Relaxed structures: Fd-3m CoCr2O4(100) on Fm-3m MgO(100)

1 cell of CoCr2O4(100) on 4 of MgO(100), with [01-1] along [011]; the film is strained by +0.8% and +0.8% in the plane and −1.1% along its normal. The learned potential PET-MAD placed the film on the substrate, for up to three pairs of terminations. DFT then relaxed up to 6 Å on each side of the interface, with the rest of the substrate held and the rest of the film rigid, and the same atoms of each slab alone.

The interface (9 Co, 18 Cr, 36 Mg and 72 O atoms), relaxed in r2SCAN+rVV10:
135
Lattice="5.9181 0 0 0 5.9181 0 0 0 51.2" pbc="T T F"
Mg 2.956 0 6.772
Mg 5.915 0 6.772
O 1.477 1.479 6.756
O 4.436 1.479 6.756
Mg 2.956 2.959 6.772
Mg 5.915 2.959 6.772
O 1.477 4.438 6.756
O 4.436 4.438 6.756
O 2.956 -0.001 8.879
O 5.915 -0.001 8.879
Mg 1.477 1.479 8.861
Mg 4.436 1.479 8.861
O 2.956 2.958 8.879
O 5.915 2.958 8.879
Mg 1.477 4.438 8.861
Mg 4.436 4.438 8.861
Mg 2.957 0 10.955
Mg 5.916 0 10.955
O 1.478 1.479 10.973
O 4.437 1.479 10.973
Mg 2.957 2.959 10.955
Mg 5.916 2.959 10.955
O 1.478 4.438 10.973
O 4.437 4.438 10.973
O 0 0 13.055
O 2.959 0 13.055
Mg 1.48 1.48 13.055
Mg 4.439 1.48 13.055
O 0 2.959 13.055
O 2.959 2.959 13.055
Mg 1.48 4.439 13.055
Mg 4.439 4.439 13.055
Mg 0 0 15.148
Mg 2.959 0 15.148
O 1.48 1.48 15.148
O 4.439 1.48 15.148
Mg 0 2.959 15.148
Mg 2.959 2.959 15.148
O 1.48 4.439 15.148
O 4.439 4.439 15.148
O 0 0 17.24
O 2.959 0 17.24
Mg 1.48 1.48 17.24
Mg 4.439 1.48 17.24
O 0 2.959 17.24
O 2.959 2.959 17.24
Mg 1.48 4.439 17.24
Mg 4.439 4.439 17.24
Mg 0.002 -0.001 19.341
Mg 2.959 -0.001 19.341
O 1.48 1.477 19.333
O 4.439 1.478 19.341
Mg 0.003 2.961 19.342
Mg 2.958 2.961 19.342
O 1.48 4.442 19.339
O 4.439 4.441 19.349
Mg 1.481 1.466 21.412
Mg 4.44 1.47 21.45
O 0.019 2.952 21.43
O 2.942 2.952 21.43
Mg 4.44 4.455 21.443
O 0.014 0.011 21.459
O 2.947 0.011 21.459
Mg 1.481 4.456 21.463
O 4.44 1.525 23.473
Mg 2.995 2.993 23.486
Mg 5.885 2.993 23.486
O 1.481 4.419 23.536
O 4.44 4.419 23.536
Mg 3.02 5.884 23.655
Mg 5.86 5.884 23.655
O 1.481 1.527 23.777
O 2.977 0.34 25.695
O 5.905 0.341 25.695
Cr 1.482 1.237 25.739
Co 4.441 0.2 26.836
O 1.483 1.818 27.67
O 1.482 4.415 27.839
O 4.441 1.864 27.894
Cr 0.044 3.175 27.853
Cr 2.921 3.176 27.853
O 4.442 4.473 27.883
Co 1.482 0.165 28.762
Cr 4.439 1.677 29.841
O 3.112 3.16 29.78
O 5.772 3.158 29.78
O 3.106 0.203 29.924
O 5.777 0.208 29.924
Cr 4.444 4.652 29.851
Co 1.482 3.171 30.88
O 4.418 1.541 31.827
O 4.465 4.796 31.827
Cr 0.002 0.21 31.899
Cr 2.961 0.21 31.898
O 1.459 1.541 31.971
O 1.505 4.797 31.972
Co 4.441 3.169 32.925
O 0.151 0.187 33.88
O 2.813 0.234 33.88
Cr 1.482 1.689 33.952
O 0.15 3.147 34.024
O 2.813 3.191 34.023
Cr 1.483 4.648 33.952
Co 4.44 0.211 34.978
O 1.506 1.837 35.932
O 1.459 4.5 35.932
Cr 0.002 3.169 36.004
Cr 2.961 3.169 36.004
O 4.464 1.838 36.077
O 4.418 4.501 36.077
Co 1.482 0.21 37.031
O 3.11 3.146 37.985
O 5.772 3.193 37.985
O 3.109 0.187 38.129
O 5.772 0.232 38.128
Cr 4.442 1.689 38.058
Cr 4.44 4.648 38.057
Co 1.484 3.179 39.054
O 4.435 1.541 40.043
O 4.446 4.792 40.046
Cr 0.006 0.227 40.109
Cr 2.97 0.189 40.125
O 1.507 1.546 40.143
O 1.469 4.798 40.166
Co 4.373 3.163 41.151
O 0.216 0.25 42.08
Cr 1.537 1.74 42.075
Cr 1.437 4.626 42.119
O 2.79 0.2 42.151
O 0.138 3.118 42.324
O 2.721 3.221 42.26
Co 4.487 0.222 43.362
Cr 4.93 3.21 44.062
O 4.195 1.721 44.415
O 5.318 4.835 44.425

The strained slab of Fd-3m CoCr2O4(100) alone (9 Co, 18 Cr and 36 O atoms), relaxed in r2SCAN+rVV10:
63
Lattice="5.9181 0 0 0 5.9181 0 0 0 32" pbc="T T F"
O 5.849 0.784 6.646
O 2.954 5.905 6.658
Cr 1.517 0.692 7.28
Co 4.438 0.255 7.656
O 1.496 1.884 8.778
O 1.451 4.495 8.778
O 4.418 1.907 8.886
Cr 0.015 3.223 8.86
Cr 2.936 3.248 8.851
O 4.452 4.547 8.883
Co 1.475 0.17 9.854
Cr 4.428 1.722 10.848
O 3.104 3.219 10.784
O 5.771 3.206 10.777
Cr 4.444 4.702 10.86
O 3.108 0.246 10.954
O 5.766 0.256 10.955
Co 1.481 3.204 11.898
O 4.418 1.577 12.848
O 4.465 4.832 12.848
Cr 0.002 0.246 12.92
Cr 2.961 0.246 12.92
O 1.46 1.577 12.992
O 1.505 4.832 12.993
Co 4.442 3.204 13.947
O 0.151 0.223 14.901
O 2.814 0.269 14.901
Cr 1.482 1.725 14.973
O 0.15 3.182 15.045
O 2.813 3.227 15.044
Cr 1.483 4.684 14.974
Co 4.441 0.246 15.999
O 1.506 1.873 16.954
Cr 0.002 3.205 17.025
Cr 2.961 3.205 17.025
O 1.459 4.536 16.953
O 4.465 1.873 17.098
O 4.419 4.536 17.098
Co 1.482 0.245 18.052
O 3.11 3.182 19.006
O 5.773 3.228 19.006
O 3.109 0.223 19.15
O 5.772 0.268 19.149
Cr 4.442 1.725 19.079
Cr 4.441 4.684 19.078
Co 1.484 3.215 20.075
Cr 2.97 0.225 21.146
Cr 0.006 0.262 21.13
O 4.435 1.577 21.064
O 4.446 4.828 21.067
O 1.507 1.581 21.164
O 1.47 4.834 21.187
Co 4.373 3.198 22.173
O 0.216 0.286 23.102
Cr 1.537 1.775 23.096
Cr 1.437 4.662 23.14
O 2.79 0.235 23.172
O 0.139 3.154 23.346
O 2.721 3.257 23.281
Co 4.487 0.258 24.383
Cr 4.93 3.246 25.083
O 4.196 1.757 25.436
O 5.319 4.87 25.447

The interface (9 Co, 18 Cr, 36 Mg and 72 O atoms), relaxed in r2SCAN+rVV10:
135
Lattice="5.9181 0 0 0 5.9181 0 0 0 51.2" pbc="T T F"
Mg 2.956 0 6.673
Mg 5.915 0 6.673
O 1.477 1.479 6.657
O 4.436 1.479 6.657
Mg 2.956 2.959 6.673
Mg 5.915 2.959 6.673
O 1.477 4.438 6.657
O 4.436 4.438 6.657
O 2.956 -0.001 8.78
O 5.915 -0.001 8.78
Mg 1.477 1.479 8.761
Mg 4.436 1.479 8.761
O 2.956 2.958 8.78
O 5.915 2.958 8.78
Mg 1.477 4.438 8.761
Mg 4.436 4.438 8.761
Mg 2.957 0 10.856
Mg 5.916 0 10.856
O 1.478 1.479 10.873
O 4.437 1.479 10.873
Mg 2.957 2.959 10.856
Mg 5.916 2.959 10.856
O 1.478 4.438 10.873
O 4.437 4.438 10.873
O 0 0 12.956
O 2.959 0 12.956
Mg 1.48 1.48 12.956
Mg 4.439 1.48 12.956
O 0 2.959 12.956
O 2.959 2.959 12.956
Mg 1.48 4.439 12.956
Mg 4.439 4.439 12.956
Mg 0 0 15.049
Mg 2.959 0 15.049
O 1.48 1.48 15.049
O 4.439 1.48 15.049
Mg 0 2.959 15.049
Mg 2.959 2.959 15.049
O 1.48 4.439 15.049
O 4.439 4.439 15.049
O 0 0 17.141
O 2.959 0 17.141
Mg 1.48 1.48 17.141
Mg 4.439 1.48 17.141
O 0 2.959 17.141
O 2.959 2.959 17.141
Mg 1.48 4.439 17.141
Mg 4.439 4.439 17.141
O 1.48 1.477 19.239
O 4.437 1.477 19.246
Mg 2.958 2.957 19.242
O 1.48 4.437 19.246
Mg 0 5.917 19.242
Mg 0 2.957 19.252
O 4.438 4.437 19.253
Mg 2.958 5.917 19.255
O 0.01 0.008 21.348
Mg 1.474 1.48 21.325
O 2.946 2.944 21.35
O 2.946 0.008 21.366
Mg 4.442 1.48 21.369
O 0.01 2.944 21.354
Mg 1.474 4.43 21.369
Mg 4.443 4.43 21.351
O 4.439 1.477 23.435
Mg 2.996 2.997 23.388
O 1.474 4.43 23.435
O 4.439 4.433 23.447
Mg 5.879 5.873 23.387
Mg 5.869 2.998 23.647
Mg 2.998 5.868 23.568
O 1.468 1.474 23.664
O 2.828 0.213 25.613
Cr 1.527 1.471 25.635
O 0.197 2.715 25.73
Co 4.106 0.085 26.881
O 1.589 1.7 27.622
Cr 0.1 3.038 27.59
O 1.56 4.294 27.743
O 4.509 4.362 27.744
O 4.502 1.712 27.791
Cr 2.978 3.063 27.809
Co 1.558 0.033 28.675
O 5.86 3.038 29.648
Cr 4.547 1.563 29.748
O 3.213 3.042 29.7
Cr 4.559 4.521 29.75
O 3.211 0.075 29.814
O 5.872 0.084 29.819
Co 1.547 3.043 30.764
O 4.521 1.412 31.72
O 4.569 4.667 31.72
Cr 0.106 0.081 31.792
Cr 3.065 0.081 31.791
O 1.563 1.412 31.864
O 1.609 4.668 31.864
Co 4.545 3.04 32.818
O 0.254 0.058 33.773
O 2.917 0.104 33.772
Cr 1.585 1.56 33.844
Cr 1.586 4.519 33.845
O 0.254 3.017 33.916
O 2.917 3.062 33.916
Co 4.544 0.081 34.871
O 1.61 1.708 35.825
O 1.562 4.371 35.825
Cr 0.106 3.04 35.896
Cr 3.065 3.04 35.897
O 4.568 1.708 35.97
O 4.522 4.371 35.969
Co 1.586 0.081 36.923
O 3.213 3.017 37.878
O 5.876 3.064 37.877
Cr 4.544 4.519 37.95
O 3.213 0.058 38.022
O 5.876 0.103 38.021
Cr 4.546 1.56 37.95
Co 1.586 3.118 38.974
O 4.526 1.402 39.931
O 4.544 4.67 39.933
Cr 0.118 0.069 40.003
Cr 3.064 0.052 40.004
O 1.617 1.419 39.981
O 1.595 4.695 40.15
Co 4.421 3.051 41.026
Cr 1.613 1.692 41.858
O 0.29 0.205 41.959
O 2.927 0.174 42.088
O 0.189 2.993 42.072
O 2.829 3.089 42.158
Cr 1.588 4.582 42.296
Co 4.585 0.615 43.009
Cr 5.841 3.101 44.002
O 0.963 4.499 44.094
O 4.934 1.71 44.47

The strained slab of Fd-3m CoCr2O4(100) alone (9 Co, 18 Cr and 36 O atoms), relaxed in r2SCAN+rVV10:
63
Lattice="5.9181 0 0 0 5.9181 0 0 0 33.6" pbc="T T F"
O 2.985 0.723 7.474
O 0.338 2.499 7.692
Cr 1.327 1.077 7.917
Co 4.156 0.103 8.701
Cr 0.129 3.03 9.523
O 1.606 4.302 9.581
O 4.519 4.371 9.63
O 1.589 1.665 9.706
O 4.53 1.712 9.729
Cr 3.021 3.042 9.701
Co 1.579 5.87 10.668
O 3.222 3.046 11.598
O 5.871 3.056 11.578
Cr 4.563 1.563 11.671
Cr 4.566 4.522 11.665
O 3.228 0.071 11.752
O 5.878 0.075 11.757
Co 1.564 3.036 12.688
O 4.536 1.408 13.649
O 4.583 4.663 13.65
Cr 0.12 0.077 13.722
Cr 3.079 0.076 13.721
O 1.578 1.408 13.794
O 1.624 4.663 13.794
Co 4.56 3.035 14.748
O 0.269 0.053 15.703
O 2.932 0.1 15.702
Cr 1.6 1.555 15.774
O 0.268 3.013 15.846
O 2.931 3.058 15.845
Cr 1.601 4.515 15.775
Co 4.559 0.077 16.8
O 1.624 1.704 17.755
Cr 0.12 3.035 17.826
Cr 3.079 3.036 17.827
O 1.577 4.367 17.755
O 4.583 1.704 17.899
O 4.537 4.367 17.899
Co 1.601 0.076 18.853
O 3.228 3.012 19.808
O 5.891 3.059 19.807
Cr 4.56 1.556 19.88
Cr 4.559 4.514 19.88
O 3.227 0.054 19.951
O 5.89 0.099 19.951
Co 1.601 3.114 20.904
Cr 3.079 0.048 21.933
Cr 0.133 0.065 21.933
O 1.632 1.415 21.911
O 4.541 1.398 21.86
O 4.558 4.666 21.863
O 1.61 4.691 22.08
Co 4.436 3.046 22.955
Cr 1.628 1.688 23.788
O 0.304 0.201 23.888
O 2.942 0.17 24.018
O 0.204 2.988 24.002
O 2.844 3.085 24.088
Cr 1.603 4.578 24.226
Co 4.6 0.611 24.939
Cr 5.856 3.097 25.932
O 0.978 4.494 26.023
O 4.949 1.706 26.4
